Relaxed structures from a DFT study of the etch step (*Ge)2SiCl2 + HCl(g) → (*Ge)SiCl3 + *GeH (HCl breaking the Si-Ge back bond; once the site has reacted with 1 Cl2) on Si0.5Ge0.5(100)-(2×1), with one Cl on each dimer atom

They can include metastable forms, forms that only their symmetry keeps from distorting, and reference structures, such as a clean host or a free molecule. Many lattices were held, and may come from another functional. Learned potentials proposed many of the starting structures, and made any amorphous part.

A slab (10 Cl, 28 Ge, 16 H and 28 Si atoms), relaxed in r2SCAN+rVV10 with the first 32 atoms held:
82
Lattice="11.0667 0 0 0 11.0667 0 0 0 25" pbc="T T F"
H 3.596 0.844 6.008
H 9.13 0.837 6.005
H 4.705 1.918 6.013
H 10.255 1.961 6.027
H 0.814 3.578 6.035
H 6.37 3.603 6.013
H 1.926 4.693 6.019
H 7.489 4.716 6.039
H 9.122 6.337 6.039
H 3.593 6.367 6
H 4.722 7.495 6.027
H 10.248 7.492 6.04
H 0.82 9.111 6.042
H 6.348 9.117 6.04
H 1.931 10.231 6.012
H 7.464 10.232 6.009
Ge 2.767 0 6.954
Ge 8.3 0 6.954
Si 0 2.767 6.954
Ge 5.533 2.767 6.954
Ge 2.767 5.533 6.954
Si 8.3 5.533 6.954
Si 0 8.3 6.954
Si 5.533 8.3 6.954
Si 1.383 1.383 8.337
Ge 6.917 1.383 8.337
Si 4.15 4.15 8.337
Ge 9.683 4.15 8.337
Si 1.383 6.917 8.337
Si 6.917 6.917 8.337
Ge 4.15 9.683 8.337
Ge 9.683 9.683 8.337
Ge 0.017 0.017 9.747
Si 2.725 2.808 9.665
Si 0.057 5.519 9.699
Ge 5.532 5.537 9.747
Si 8.254 8.289 9.682
Si 5.546 11.044 9.711
Ge 8.311 2.775 9.766
Ge 2.757 8.277 9.762
Ge 4.11 1.38 10.983
Ge 9.661 6.894 10.998
Si 9.717 1.413 11.121
Si 1.386 4.147 11.12
Si 6.94 4.176 11.109
Si 1.398 9.689 11.106
Ge 6.886 9.635 11.155
Ge 4.156 6.92 11.272
Ge 5.478 2.809 12.383
Si 8.36 5.499 12.428
Ge 10.974 8.354 12.418
Si 2.818 11.022 12.394
Ge 8.285 0.085 12.491
Si 0.075 2.7 12.463
Ge 2.656 5.543 12.679
Si 5.586 8.267 12.711
Si 1.495 1.326 13.769
Ge 9.692 4.024 13.823
Si 9.749 9.868 13.813
Ge 6.758 1.377 13.879
Si 7.1 6.798 13.925
Si 4.099 9.712 13.919
Ge 4.215 4.163 13.999
Ge 1.118 6.999 14.031
Ge 3.293 2.192 15.12
Ge 7.753 3.19 15.117
Si 0.476 10.745 15.06
Si 4.977 0.439 15.154
Si 6.118 5.05 15.184
Ge 8.528 8.365 15.176
Ge 2.165 8.921 15.151
Si 10.844 5.444 15.339
Cl 1.313 4.749 16.474
Cl 6.966 8.98 16.509
Cl 9.291 5.513 16.729
Cl 10.201 8.344 16.664
Cl 11.033 0.487 16.867
Cl 8.121 2.457 17.126
Cl 5.641 5.514 17.118
Cl 5.287 0.276 17.165
Cl 2.706 8.512 17.211
Cl 2.895 2.335 17.254

A slab (10 Cl, 28 Ge, 16 H and 28 Si atoms), relaxed in r2SCAN+rVV10 with the first 32 atoms held:
82
Lattice="11.0667 0 0 0 11.0667 0 0 0 25" pbc="T T F"
H 3.596 0.844 6.008
H 9.13 0.837 6.005
H 4.705 1.918 6.013
H 10.255 1.961 6.027
H 0.814 3.578 6.035
H 6.37 3.603 6.013
H 1.926 4.693 6.019
H 7.489 4.716 6.039
H 9.122 6.337 6.039
H 3.593 6.367 6
H 4.722 7.495 6.027
H 10.248 7.492 6.04
H 0.82 9.111 6.042
H 6.348 9.117 6.04
H 1.931 10.231 6.012
H 7.464 10.232 6.009
Ge 2.767 0 6.954
Ge 8.3 0 6.954
Si 0 2.767 6.954
Ge 5.533 2.767 6.954
Ge 2.767 5.533 6.954
Si 8.3 5.533 6.954
Si 0 8.3 6.954
Si 5.533 8.3 6.954
Si 1.383 1.383 8.337
Ge 6.917 1.383 8.337
Si 4.15 4.15 8.337
Ge 9.683 4.15 8.337
Si 1.383 6.917 8.337
Si 6.917 6.917 8.337
Ge 4.15 9.683 8.337
Ge 9.683 9.683 8.337
Si 2.72 2.804 9.664
Si 0.041 5.508 9.702
Ge 5.566 5.515 9.709
Ge 2.725 8.299 9.72
Si 8.263 8.303 9.681
Si 5.547 11.048 9.711
Ge 11.065 0.05 9.784
Ge 8.334 2.744 9.811
Ge 4.112 1.384 10.983
Ge 9.654 6.897 11
Si 1.341 4.102 11.117
Si 6.95 4.17 11.118
Ge 4.159 6.921 11.112
Si 1.392 9.702 11.098
Ge 6.927 9.68 11.156
Si 9.718 1.407 11.276
Si 2.742 0.033 12.391
Ge 5.569 2.715 12.39
Si 8.244 5.62 12.441
Ge 0.026 8.245 12.407
Ge 2.805 5.439 12.478
Si 5.457 8.344 12.528
Si 11.059 2.825 12.645
Ge 8.38 11.009 12.689
Ge 1.505 6.929 13.846
Si 6.741 6.87 13.8
Si 4.143 9.836 13.801
Si 1.378 1.289 13.877
Ge 4.187 4.031 13.892
Ge 6.898 1.415 14.001
Ge 9.635 4.396 13.979
Si 9.83 9.504 13.967
Si 5.025 0.475 15.147
Ge 3.254 2.143 15.127
Si 5.905 5.085 15.13
Ge 2.377 8.876 15.066
Si 0.53 10.531 15.137
Ge 7.728 3.402 15.189
Ge 8.251 8.089 15.181
Si 0.092 5.774 15.337
Cl 0.819 4.253 16.468
Cl 8.273 6.393 16.647
Cl 7.664 9.631 16.551
Cl 0.019 7.336 16.727
Cl 5.114 5.511 16.968
Cl 3.129 8.431 17.051
Cl 0.1 11.054 17.068
Cl 5.196 0.142 17.153
Cl 8.178 2.89 17.249
Cl 3.017 2.429 17.271

A slab (10 Cl, 28 Ge, 16 H and 28 Si atoms), relaxed in r2SCAN+rVV10 with the first 32 atoms held:
82
Lattice="11.0667 0 0 0 11.0667 0 0 0 27.5" pbc="T T F"
H 3.596 0.844 6.008
H 9.13 0.837 6.005
H 4.705 1.918 6.013
H 10.255 1.961 6.027
H 0.814 3.578 6.035
H 6.37 3.603 6.013
H 1.926 4.693 6.019
H 7.489 4.716 6.039
H 9.122 6.337 6.039
H 3.593 6.367 6
H 4.722 7.495 6.027
H 10.248 7.492 6.04
H 0.82 9.111 6.042
H 6.348 9.117 6.04
H 1.931 10.231 6.012
H 7.464 10.232 6.009
Ge 2.767 0 6.954
Ge 8.3 0 6.954
Si 0 2.767 6.954
Ge 5.533 2.767 6.954
Ge 2.767 5.533 6.954
Si 8.3 5.533 6.954
Si 0 8.3 6.954
Si 5.533 8.3 6.954
Si 1.383 1.383 8.337
Ge 6.917 1.383 8.337
Si 4.15 4.15 8.337
Ge 9.683 4.15 8.337
Si 1.383 6.917 8.337
Si 6.917 6.917 8.337
Ge 4.15 9.683 8.337
Ge 9.683 9.683 8.337
Ge 0.019 0.016 9.747
Si 2.725 2.809 9.664
Si 0.057 5.52 9.699
Ge 5.532 5.537 9.745
Si 8.255 8.288 9.681
Si 5.547 11.043 9.71
Ge 8.311 2.774 9.764
Ge 2.756 8.278 9.76
Ge 4.111 1.381 10.98
Ge 9.662 6.895 10.998
Si 9.721 1.416 11.119
Si 1.388 4.151 11.119
Si 6.941 4.176 11.105
Si 1.4 9.689 11.107
Ge 6.889 9.636 11.153
Ge 4.161 6.924 11.269
Ge 5.481 2.808 12.381
Si 8.36 5.499 12.424
Ge 10.976 8.354 12.42
Si 2.82 11.025 12.392
Ge 8.292 0.083 12.488
Si 0.076 2.706 12.462
Ge 2.661 5.547 12.675
Si 5.59 8.269 12.709
Si 1.5 1.333 13.767
Ge 9.693 4.031 13.815
Si 9.755 9.87 13.814
Ge 6.765 1.376 13.872
Si 7.104 6.8 13.924
Si 4.101 9.714 13.915
Ge 4.219 4.167 13.993
Ge 1.125 6.999 14.028
Si 4.983 0.441 15.148
Ge 3.3 2.196 15.118
Ge 7.759 3.191 15.108
Ge 2.166 8.924 15.146
Si 0.483 10.749 15.057
Si 6.123 5.049 15.179
Ge 8.536 8.365 15.178
Si 10.847 5.443 15.328
Cl 1.3 4.725 16.469
Cl 6.974 8.97 16.524
Cl 9.288 5.526 16.712
Cl 10.218 8.35 16.664
Cl 11.055 0.493 16.867
Cl 8.143 2.46 17.114
Cl 5.643 5.499 17.116
Cl 5.303 0.281 17.158
Cl 2.712 8.518 17.206
Cl 2.922 2.348 17.255

A slab (11 Cl, 28 Ge, 17 H and 28 Si atoms), relaxed in r2SCAN+rVV10 with the first 32 atoms held:
84
Lattice="11.0667 0 0 0 11.0667 0 0 0 27.5" pbc="T T F"
H 3.596 0.844 6.008
H 9.13 0.837 6.005
H 4.705 1.918 6.013
H 10.255 1.961 6.027
H 0.814 3.578 6.035
H 6.37 3.603 6.013
H 1.926 4.693 6.019
H 7.489 4.716 6.039
H 9.122 6.337 6.039
H 3.593 6.367 6
H 4.722 7.495 6.027
H 10.248 7.492 6.04
H 0.82 9.111 6.042
H 6.348 9.117 6.04
H 1.931 10.231 6.012
H 7.464 10.232 6.009
Ge 2.767 0 6.954
Ge 8.3 0 6.954
Si 0 2.767 6.954
Ge 5.533 2.767 6.954
Ge 2.767 5.533 6.954
Si 8.3 5.533 6.954
Si 0 8.3 6.954
Si 5.533 8.3 6.954
Si 1.383 1.383 8.337
Ge 6.917 1.383 8.337
Si 4.15 4.15 8.337
Ge 9.683 4.15 8.337
Si 1.383 6.917 8.337
Si 6.917 6.917 8.337
Ge 4.15 9.683 8.337
Ge 9.683 9.683 8.337
Ge 0.018 0.018 9.747
Si 2.725 2.809 9.664
Si 0.058 5.519 9.698
Ge 5.534 5.537 9.748
Si 8.253 8.289 9.68
Si 5.546 11.044 9.71
Ge 8.311 2.774 9.763
Ge 2.756 8.278 9.759
Ge 4.109 1.381 10.982
Ge 9.659 6.891 10.993
Si 9.718 1.416 11.119
Si 1.388 4.15 11.119
Si 6.94 4.173 11.108
Si 1.399 9.689 11.104
Ge 6.886 9.635 11.153
Ge 4.159 6.924 11.269
Ge 5.475 2.811 12.385
Si 8.362 5.495 12.426
Ge 10.971 8.354 12.409
Si 2.818 11.023 12.393
Ge 8.287 0.086 12.487
Si 0.077 2.703 12.461
Ge 2.658 5.55 12.676
Si 5.585 8.271 12.71
Si 1.497 1.33 13.766
Ge 9.708 4.036 13.821
Si 9.752 9.869 13.804
Ge 6.757 1.376 13.875
Si 7.101 6.797 13.918
Si 4.097 9.716 13.922
Ge 4.211 4.168 14
Ge 1.119 7.009 14.02
Ge 3.289 2.199 15.125
Ge 7.759 3.198 15.094
Ge 2.157 8.926 15.148
Si 0.473 10.751 15.054
Si 4.973 0.446 15.159
Si 6.119 5.053 15.181
Ge 8.525 8.368 15.162
Si 10.861 5.454 15.333
Cl 1.339 4.769 16.455
Cl 6.935 8.996 16.468
Cl 9.312 5.506 16.731
Cl 10.173 8.353 16.675
Cl 11.037 0.493 16.862
Cl 8.094 2.439 17.117
Cl 5.66 5.51 17.12
Cl 5.273 0.286 17.173
Cl 2.691 8.503 17.205
Cl 2.886 2.35 17.252
H 9.997 3.025 18.499
Cl 10.871 3.078 19.441

A slab (11 Cl, 28 Ge, 17 H and 28 Si atoms), relaxed in r2SCAN+rVV10 with the first 32 atoms held:
84
Lattice="11.0667 0 0 0 11.0667 0 0 0 27.5" pbc="T T F"
H 3.596 0.844 6.008
H 9.13 0.837 6.005
H 4.705 1.918 6.013
H 10.255 1.961 6.027
H 0.814 3.578 6.035
H 6.37 3.603 6.013
H 1.926 4.693 6.019
H 7.489 4.716 6.039
H 9.122 6.337 6.039
H 3.593 6.367 6
H 4.722 7.495 6.027
H 10.248 7.492 6.04
H 0.82 9.111 6.042
H 6.348 9.117 6.04
H 1.931 10.231 6.012
H 7.464 10.232 6.009
Ge 2.767 0 6.954
Ge 8.3 0 6.954
Si 0 2.767 6.954
Ge 5.533 2.767 6.954
Ge 2.767 5.533 6.954
Si 8.3 5.533 6.954
Si 0 8.3 6.954
Si 5.533 8.3 6.954
Si 1.383 1.383 8.337
Ge 6.917 1.383 8.337
Si 4.15 4.15 8.337
Ge 9.683 4.15 8.337
Si 1.383 6.917 8.337
Si 6.917 6.917 8.337
Ge 4.15 9.683 8.337
Ge 9.683 9.683 8.337
Si 2.733 2.803 9.653
Si 0.048 5.518 9.696
Ge 5.531 5.535 9.737
Si 8.256 8.302 9.683
Si 5.543 11.046 9.714
Ge 0.016 0.007 9.775
Ge 8.323 2.766 9.753
Ge 2.752 8.286 9.754
Ge 4.094 1.369 10.986
Ge 9.672 6.916 10.999
Si 9.716 1.436 11.145
Si 1.397 4.144 11.087
Si 6.942 4.154 11.077
Si 1.384 9.651 11.141
Ge 4.16 6.932 11.242
Ge 6.898 9.655 11.164
Ge 5.515 2.772 12.366
Si 8.293 5.543 12.378
Si 2.772 11.036 12.407
Ge 8.323 0.075 12.534
Si 0.084 2.737 12.468
Ge 11.04 8.24 12.507
Ge 2.649 5.561 12.616
Si 5.564 8.289 12.686
Ge 9.864 4.339 13.731
Si 1.442 1.322 13.826
Si 9.789 9.806 13.819
Ge 6.686 1.286 13.916
Ge 4.185 4.151 13.872
Si 7.039 6.804 13.901
Si 4.051 9.696 13.883
Ge 1.127 6.776 14.181
H 8.814 3.336 14.619
Ge 3.275 2.252 15.071
Ge 8.474 8.354 15.125
Ge 2.187 8.807 15.12
Si 0.519 10.637 15.096
Si 4.849 0.407 15.173
Si 5.942 5.138 15.171
Ge 7.326 3.111 15.364
Si 10.919 5.122 15.814
Cl 0.11 3.068 16.161
Cl 6.942 9.268 16.336
Cl 10.051 8.174 16.648
Cl 9.042 5.357 16.752
Cl 0.192 0.111 17.045
Cl 5.431 5.776 17.039
Cl 3.126 2.889 17.141
Cl 4.998 0.246 17.207
Cl 2.833 8.645 17.186
Cl 7.761 2.382 17.334
Cl 1.148 5.769 17.31

A slab (11 Cl, 28 Ge, 17 H and 28 Si atoms), relaxed in r2SCAN+rVV10 with the first 32 atoms held:
84
Lattice="11.0667 0 0 0 11.0667 0 0 0 27.5" pbc="T T F"
H 3.596 0.844 6.008
H 9.13 0.837 6.005
H 4.705 1.918 6.013
H 10.255 1.961 6.027
H 0.814 3.578 6.035
H 6.37 3.603 6.013
H 1.926 4.693 6.019
H 7.489 4.716 6.039
H 9.122 6.337 6.039
H 3.593 6.367 6
H 4.722 7.495 6.027
H 10.248 7.492 6.04
H 0.82 9.111 6.042
H 6.348 9.117 6.04
H 1.931 10.231 6.012
H 7.464 10.232 6.009
Ge 2.767 0 6.954
Ge 8.3 0 6.954
Si 0 2.767 6.954
Ge 5.533 2.767 6.954
Ge 2.767 5.533 6.954
Si 8.3 5.533 6.954
Si 0 8.3 6.954
Si 5.533 8.3 6.954
Si 1.383 1.383 8.337
Ge 6.917 1.383 8.337
Si 4.15 4.15 8.337
Ge 9.683 4.15 8.337
Si 1.383 6.917 8.337
Si 6.917 6.917 8.337
Ge 4.15 9.683 8.337
Ge 9.683 9.683 8.337
Si 2.732 2.821 9.659
Si 0.068 5.512 9.702
Ge 5.521 5.541 9.73
Ge 2.726 8.287 9.736
Si 8.271 8.299 9.683
Si 5.542 11.063 9.711
Ge 8.321 2.745 9.773
Ge 0.022 11.064 9.777
Ge 4.107 1.404 10.991
Ge 9.673 6.888 10.999
Si 1.395 4.133 11.126
Si 6.931 4.168 11.066
Ge 6.9 9.666 11.138
Si 9.723 1.39 11.166
Ge 4.091 6.918 11.209
Si 1.4 9.647 11.153
Si 2.778 0.01 12.387
Ge 5.519 2.814 12.396
Si 8.312 5.496 12.374
Si 0.011 2.764 12.481
Ge 11.053 8.217 12.517
Ge 8.359 -0.001 12.577
Si 5.465 8.336 12.558
Ge 2.699 5.519 12.703
Ge 10.165 4.653 13.703
Si 6.893 6.851 13.677
Si 1.407 1.338 13.774
Ge 6.869 1.43 13.894
Si 9.815 9.689 13.898
Si 4.16 9.848 13.851
Ge 4.227 4.137 14.031
Ge 1.267 6.899 14.224
H 9.24 3.75 14.856
Ge 8.323 8.192 14.997
Ge 3.233 2.176 15.096
Si 6.104 5.183 15.135
Ge 2.33 9.007 15.13
Si 0.504 10.679 15.097
Si 5.04 0.547 15.151
Ge 7.678 3.313 15.212
Cl 9.148 6.549 16.18
Si 1.009 6.033 16.497
Cl 7.195 9.268 16.476
Cl 2.993 5.67 16.807
Cl 0.092 4.246 16.857
Cl 10.932 0.139 16.973
Cl 6.004 5.767 17.092
Cl 3.163 9.089 17.147
Cl 5.427 0.543 17.161
Cl 2.697 2.327 17.189
Cl 8.077 2.836 17.279
Cl 0.508 7.347 17.971

A slab (11 Cl, 28 Ge, 17 H and 28 Si atoms), relaxed in r2SCAN+rVV10 with the first 32 atoms held:
84
Lattice="11.0667 0 0 0 11.0667 0 0 0 27.5" pbc="T T F"
H 3.596 0.844 6.008
H 9.13 0.837 6.005
H 4.705 1.918 6.013
H 10.255 1.961 6.027
H 0.814 3.578 6.035
H 6.37 3.603 6.013
H 1.926 4.693 6.019
H 7.489 4.716 6.039
H 9.122 6.337 6.039
H 3.593 6.367 6
H 4.722 7.495 6.027
H 10.248 7.492 6.04
H 0.82 9.111 6.042
H 6.348 9.117 6.04
H 1.931 10.231 6.012
H 7.464 10.232 6.009
Ge 2.767 0 6.954
Ge 8.3 0 6.954
Si 0 2.767 6.954
Ge 5.533 2.767 6.954
Ge 2.767 5.533 6.954
Si 8.3 5.533 6.954
Si 0 8.3 6.954
Si 5.533 8.3 6.954
Si 1.383 1.383 8.337
Ge 6.917 1.383 8.337
Si 4.15 4.15 8.337
Ge 9.683 4.15 8.337
Si 1.383 6.917 8.337
Si 6.917 6.917 8.337
Ge 4.15 9.683 8.337
Ge 9.683 9.683 8.337
Ge 0.018 0.017 9.746
Si 2.725 2.809 9.664
Si 0.057 5.519 9.698
Ge 5.533 5.537 9.748
Si 8.254 8.288 9.681
Si 5.546 11.044 9.711
Ge 8.311 2.774 9.763
Ge 2.757 8.279 9.758
Ge 4.109 1.38 10.982
Ge 9.66 6.892 10.995
Si 9.718 1.416 11.118
Si 1.388 4.151 11.118
Si 6.941 4.174 11.108
Si 1.399 9.689 11.102
Ge 6.887 9.636 11.153
Ge 4.159 6.925 11.268
Ge 5.476 2.81 12.384
Si 8.362 5.496 12.428
Ge 10.973 8.356 12.409
Si 2.817 11.022 12.393
Ge 8.288 0.085 12.488
Si 0.077 2.704 12.458
Ge 2.658 5.551 12.675
Si 5.585 8.271 12.71
Si 1.495 1.33 13.764
Ge 9.71 4.036 13.82
Si 9.755 9.871 13.806
Ge 6.756 1.373 13.875
Si 7.1 6.798 13.921
Si 4.096 9.715 13.921
Ge 4.212 4.17 13.997
Ge 1.119 7.009 14.02
Ge 3.287 2.199 15.117
Ge 7.761 3.196 15.09
Si 0.475 10.75 15.057
Si 4.969 0.445 15.158
Si 6.12 5.051 15.182
Ge 8.527 8.372 15.165
Ge 2.157 8.925 15.151
Si 10.858 5.455 15.334
Cl 1.334 4.788 16.47
Cl 6.947 9.013 16.474
Cl 9.298 5.498 16.724
Cl 10.182 8.339 16.67
Cl 11.05 0.474 16.875
Cl 8.111 2.422 17.104
Cl 5.662 5.5 17.123
Cl 5.258 0.285 17.173
Cl 2.873 2.352 17.242
Cl 2.684 8.515 17.212
H 9.953 3.109 18.549
Cl 10.824 3.168 19.493

A slab (11 Cl, 28 Ge, 17 H and 28 Si atoms), relaxed in r2SCAN+rVV10 with the first 32 atoms held:
84
Lattice="11.0667 0 0 0 11.0667 0 0 0 27.5" pbc="T T F"
H 3.596 0.844 6.008
H 9.13 0.837 6.005
H 4.705 1.918 6.013
H 10.255 1.961 6.027
H 0.814 3.578 6.035
H 6.37 3.603 6.013
H 1.926 4.693 6.019
H 7.489 4.716 6.039
H 9.122 6.337 6.039
H 3.593 6.367 6
H 4.722 7.495 6.027
H 10.248 7.492 6.04
H 0.82 9.111 6.042
H 6.348 9.117 6.04
H 1.931 10.231 6.012
H 7.464 10.232 6.009
Ge 2.767 0 6.954
Ge 8.3 0 6.954
Si 0 2.767 6.954
Ge 5.533 2.767 6.954
Ge 2.767 5.533 6.954
Si 8.3 5.533 6.954
Si 0 8.3 6.954
Si 5.533 8.3 6.954
Si 1.383 1.383 8.337
Ge 6.917 1.383 8.337
Si 4.15 4.15 8.337
Ge 9.683 4.15 8.337
Si 1.383 6.917 8.337
Si 6.917 6.917 8.337
Ge 4.15 9.683 8.337
Ge 9.683 9.683 8.337
Ge 0.019 0.016 9.748
Si 2.724 2.809 9.665
Si 0.056 5.52 9.7
Ge 5.53 5.538 9.743
Si 8.254 8.29 9.68
Si 5.546 11.044 9.711
Ge 8.312 2.772 9.763
Ge 2.756 8.279 9.761
Ge 4.109 1.381 10.982
Ge 9.661 6.898 10.996
Si 9.721 1.414 11.12
Si 1.385 4.147 11.12
Si 6.936 4.173 11.1
Si 1.4 9.69 11.109
Ge 6.888 9.636 11.154
Ge 4.158 6.921 11.269
Ge 5.479 2.807 12.383
Si 8.351 5.5 12.413
Ge 10.975 8.356 12.421
Si 2.817 11.028 12.398
Ge 8.29 0.086 12.491
Si 0.074 2.704 12.466
Ge 2.658 5.543 12.675
Si 5.588 8.267 12.707
Si 1.5 1.335 13.78
Ge 9.677 4.033 13.8
Si 9.756 9.874 13.817
Ge 6.76 1.376 13.875
Si 7.101 6.797 13.917
Si 4.102 9.713 13.916
Ge 4.216 4.164 13.995
Ge 1.117 6.99 14.027
Ge 3.305 2.197 15.131
Ge 7.755 3.193 15.107
Ge 2.161 8.917 15.131
Si 0.483 10.749 15.068
Si 4.983 0.437 15.157
Si 6.119 5.052 15.179
Ge 8.532 8.366 15.167
Si 10.827 5.433 15.316
Cl 1.27 4.651 16.422
Cl 6.949 8.966 16.491
Cl 9.281 5.538 16.704
Cl 10.189 8.367 16.677
Cl 0.022 0.481 16.89
Cl 8.169 2.454 17.103
Cl 5.64 5.519 17.111
Cl 5.309 0.281 17.167
Cl 2.752 8.503 17.196
Cl 2.953 2.369 17.271
H 1.282 7.251 18.686
Cl 0.634 6.603 19.587

A slab (11 Cl, 28 Ge, 17 H and 28 Si atoms), relaxed in r2SCAN+rVV10 with the first 32 atoms held:
84
Lattice="11.0667 0 0 0 11.0667 0 0 0 27.5" pbc="T T F"
H 3.596 0.844 6.008
H 9.13 0.837 6.005
H 4.705 1.918 6.013
H 10.255 1.961 6.027
H 0.814 3.578 6.035
H 6.37 3.603 6.013
H 1.926 4.693 6.019
H 7.489 4.716 6.039
H 9.122 6.337 6.039
H 3.593 6.367 6
H 4.722 7.495 6.027
H 10.248 7.492 6.04
H 0.82 9.111 6.042
H 6.348 9.117 6.04
H 1.931 10.231 6.012
H 7.464 10.232 6.009
Ge 2.767 0 6.954
Ge 8.3 0 6.954
Si 0 2.767 6.954
Ge 5.533 2.767 6.954
Ge 2.767 5.533 6.954
Si 8.3 5.533 6.954
Si 0 8.3 6.954
Si 5.533 8.3 6.954
Si 1.383 1.383 8.337
Ge 6.917 1.383 8.337
Si 4.15 4.15 8.337
Ge 9.683 4.15 8.337
Si 1.383 6.917 8.337
Si 6.917 6.917 8.337
Ge 4.15 9.683 8.337
Ge 9.683 9.683 8.337
Si 2.703 2.8 9.665
Si 0.053 5.494 9.707
Ge 5.585 5.51 9.733
Ge 2.752 8.29 9.731
Si 8.257 8.279 9.684
Si 5.535 11.048 9.715
Ge 11.057 0.07 9.755
Ge 8.324 2.772 9.783
Ge 4.081 1.379 10.987
Ge 9.652 6.862 11.003
Si 1.399 9.736 11.04
Si 1.338 4.084 11.145
Ge 6.907 9.656 11.142
Si 9.716 1.463 11.209
Si 6.988 4.167 11.16
Ge 4.194 6.918 11.157
Ge 11.041 8.343 12.297
Ge 5.499 2.761 12.372
Si 2.739 11.06 12.409
Ge 8.312 0.063 12.539
Ge 2.765 5.477 12.488
Si 8.367 5.531 12.538
Si 5.534 8.291 12.61
Si 0.006 2.747 12.681
Ge 1.303 6.925 13.718
Si 4.061 9.701 13.824
Si 9.791 9.739 13.762
Si 1.403 1.253 13.932
Ge 6.717 1.315 13.91
Ge 4.174 4.109 13.921
Si 6.922 6.815 13.87
Ge 9.627 4.136 14.145
H 0.235 5.998 14.294
Ge 8.428 8.288 15.016
Ge 2.235 8.726 15.034
Ge 3.273 2.189 15.119
Si 0.507 10.461 15.112
Si 4.891 0.371 15.151
Ge 7.557 3.184 15.169
Si 5.976 5.073 15.159
Cl 10.024 7.431 16.228
Si 10.575 4.435 16.383
Cl 7.34 9.408 16.491
Cl 10.87 2.432 16.649
Cl 1.313 5.316 16.707
Cl 5.536 5.67 17.063
Cl 2.828 8.238 17.059
Cl 0.067 10.547 17.112
Cl 7.473 2.358 17.185
Cl 3.09 2.654 17.228
Cl 4.902 11.036 17.155
Cl 9.321 4.929 17.908

A slab (11 Cl, 28 Ge, 17 H and 28 Si atoms), relaxed in r2SCAN+rVV10 with the first 32 atoms held:
84
Lattice="11.0667 0 0 0 11.0667 0 0 0 27.5" pbc="T T F"
H 3.596 0.844 6.008
H 9.13 0.837 6.006
H 4.704 1.918 6.013
H 10.255 1.961 6.027
H 0.814 3.578 6.035
H 6.37 3.603 6.013
H 1.926 4.693 6.019
H 7.489 4.716 6.039
H 9.122 6.337 6.039
H 3.593 6.368 6
H 4.722 7.494 6.027
H 10.248 7.492 6.04
H 0.82 9.111 6.042
H 6.348 9.117 6.04
H 1.931 10.231 6.012
H 7.464 10.232 6.009
Ge 2.767 0 6.954
Ge 8.3 0 6.954
Si 0 2.767 6.954
Ge 5.533 2.767 6.954
Ge 2.767 5.533 6.954
Si 8.3 5.533 6.954
Si 0 8.3 6.954
Si 5.533 8.3 6.954
Si 1.383 1.383 8.337
Ge 6.917 1.383 8.337
Si 4.15 4.15 8.337
Ge 9.683 4.15 8.337
Si 1.383 6.917 8.337
Si 6.917 6.917 8.337
Ge 4.15 9.683 8.337
Ge 9.683 9.683 8.337
Si 2.726 2.825 9.666
Si 0.068 5.512 9.705
Ge 5.513 5.546 9.718
Ge 2.724 8.288 9.737
Si 8.275 8.298 9.686
Si 5.544 11.057 9.713
Ge 8.324 2.744 9.77
Ge 0.027 11.058 9.772
Ge 4.108 1.405 10.985
Si 6.911 4.164 11.04
Ge 9.693 6.9 11.004
Si 1.395 4.149 11.147
Ge 6.906 9.658 11.143
Si 9.72 1.371 11.157
Ge 4.097 6.923 11.205
Si 1.399 9.645 11.161
Si 8.266 5.54 12.315
Si 2.786 0.011 12.389
Ge 5.521 2.807 12.387
Si 0.04 2.723 12.471
Ge 11.062 8.221 12.544
Ge 8.35 0.001 12.582
Si 5.471 8.329 12.569
Ge 2.727 5.524 12.712
Ge 9.686 4.198 13.689
Si 6.872 6.83 13.707
Si 1.425 1.326 13.802
Ge 6.893 1.462 13.892
Si 9.802 9.691 13.916
Si 4.189 9.869 13.853
Ge 4.256 4.135 14.032
Ge 1.374 6.975 14.227
H 10.647 5.232 14.281
Ge 8.309 8.183 15.006
Si 5.083 0.569 15.147
Ge 3.26 2.183 15.101
Ge 7.885 3.34 15.084
Si 6.171 5.089 15.144
Ge 2.368 9.057 15.139
Si 0.5 10.674 15.117
Cl 9.175 6.581 16.199
Si 1.072 6.05 16.471
Cl 7.127 9.218 16.473
Cl 0.155 4.269 16.814
Cl 3.061 5.699 16.771
Cl 10.979 0.113 17.01
Cl 8.324 2.768 17.125
Cl 6.069 5.605 17.122
Cl 3.208 9.116 17.148
Cl 5.494 0.597 17.152
Cl 2.733 2.334 17.197
Cl 0.569 7.362 17.944
